Relaxed crystal structures

Ta3Pd2 (I4/mmm), relaxed in r2SCAN+rVV10:
{"group": "I4/mmm", "cell": {"a": 3.27, "c": 15.453}, "sites": [["Ta", "2a", 0, 0, 0], ["Ta", "4e", 0, 0, 0.3921], ["Pd", "4e", 0, 0, 0.1987]]}

Ta3Pd2 (R-3m), relaxed in r2SCAN+rVV10:
{"group": "R-3m", "cell": {"a": 2.859, "c": 35.143}, "sites": [["Ta", "3a", 0, 0, 0], ["Ta", "6c", 0, 0, 0.2027], ["Pd", "6c", 0, 0, 0.3992]]}

Y3Pd2 (R-3), relaxed in LDA:
{"group": "R-3", "cell": {"a": 8.576, "c": 16.125}, "sites": [["Y", "3a", 0, 0, 0], ["Y", "6c", 0, 0, 0.204], ["Y", "18f", 0.013, 0.2501, 0.5924], ["Pd", "18f", 0.0207, 0.6108, 0.5687]]}

Sr3Pd2 (R-3), relaxed in r2SCAN+rVV10:
{"group": "R-3", "cell": {"a": 9.433, "c": 17.755}, "sites": [["Sr", "3a", 0, 0, 0], ["Sr", "6c", 0, 0, 0.2042], ["Sr", "18f", 0.0165, 0.2647, 0.5931], ["Pd", "18f", 0.0223, 0.603, 0.5638]]}

Sr3Pd2 (I4/mmm), relaxed in r2SCAN+rVV10:
{"group": "I4/mmm", "cell": {"a": 3.736, "c": 21.771}, "sites": [["Sr", "2a", 0, 0, 0], ["Sr", "4e", 0, 0, 0.1656], ["Pd", "4e", 0, 0, 0.4151]]}

Ca3Pd2 (I4/mmm), relaxed in r2SCAN+rVV10:
{"group": "I4/mmm", "cell": {"a": 3.531, "c": 20.236}, "sites": [["Ca", "2a", 0, 0, 0], ["Ca", "4e", 0, 0, 0.1685], ["Pd", "4e", 0, 0, 0.4141]]}
